Relaxed surfaces of Te2AsBiS (R3m)

Miller indices refer to the conventional cell with roughly a = 4.1 Å, c = 28.2 Å. A slab's termination, or an adsorbate's site, needn't be the most stable one. Unless it was free, the lattice is the bulk crystal's, which may come from another functional.

A (0001) slab (2 As, 2 Bi, 2 S and 4 Te atoms), relaxed in r2SCAN+rVV10 with the first 4 atoms held:
10
Lattice="4.0993 0 0 -2.0497 3.5501 0 0 0 31.243" pbc="T T F"
Bi 0 0 12.794
S 2.05 1.183 14.213
Te 0 2.367 17.03
As 0 0 18.569
Te 0 0 7.229
As 2.05 1.183 8.78
Te 0 2.367 10.619
Te 2.05 1.183 20.407
Bi 0 2.367 22.598
S 0 0 23.987

A (01-18) slab (6 As, 6 Bi, 6 S and 12 Te atoms), relaxed in r2SCAN+rVV10 with the first 10 atoms held:
30
Lattice="4.0993 0 0 0 13.6257 0 0 0 28.6739" pbc="T T F"
Te 0 8.731 12.337
As 2.05 10.659 12.555
Te 0 12.834 13.01
Bi 2.05 1.573 13.649
S 0 3.416 13.784
Te 2.05 6.264 14.89
As 0 8.193 15.108
Te 2.05 10.367 15.563
Bi 0 12.732 16.202
S 2.05 0.949 16.337
Te 0 13.622 7.337
As 2.05 2.009 7.784
Te 0 4.128 7.822
Bi 2.05 6.709 8.6
S 0 8.359 8.798
Te 2.05 11.037 9.727
As 0 12.901 9.936
Te 2.05 1.612 10.388
Bi 0 4.048 10.938
S 2.05 5.914 11.102
Te 0 3.787 17.552
As 2.05 5.648 18.054
Te 0 7.961 18.238
Bi 2.05 10.361 18.835
S 0 12.214 18.894
Te 2.05 1.139 19.93
As 0 2.886 20.075
Te 2.05 5.394 20.775
Bi 0 7.738 21.15
S 2.05 9.651 21.361

A (0 1 -1 11) slab (6 As, 6 Bi, 6 S and 12 Te atoms), relaxed in r2SCAN+rVV10 with the first 14 atoms held:
30
Lattice="4.0993 0 0 2.0497 16.2936 0 0 0 27.8681" pbc="T T F"
Te 2.05 10.653 11.5
Bi 4.099 3.378 11.675
As 4.099 12.524 12.018
S 2.05 5.177 12.097
Te 2.05 14.6 12.808
Te 4.099 7.817 13.636
Bi 2.05 0.542 13.81
S 4.099 2.341 14.232
As 2.05 9.688 14.153
Te 4.099 11.764 14.943
Te 2.05 4.981 15.771
Bi 2.05 13.999 15.945
As 4.099 6.851 16.288
S 4.099 15.798 16.368
Te 4.099 0.028 7.315
As 2.05 1.975 8.116
Te 4.099 3.987 8.502
Te 4.099 13.362 9.287
Bi 2.05 6.37 9.725
As 2.05 15.194 9.738
S 4.099 7.964 10.15
Te 2.05 1.078 10.603
Te 2.05 8.997 17.087
Te 4.099 2.091 17.81
As 2.05 3.814 18.192
Bi 4.099 11.298 18.218
S 2.05 13.114 18.512
Te 4.099 6.072 19.208
Bi 2.05 8.2 19.924
S 4.099 10.142 20.499
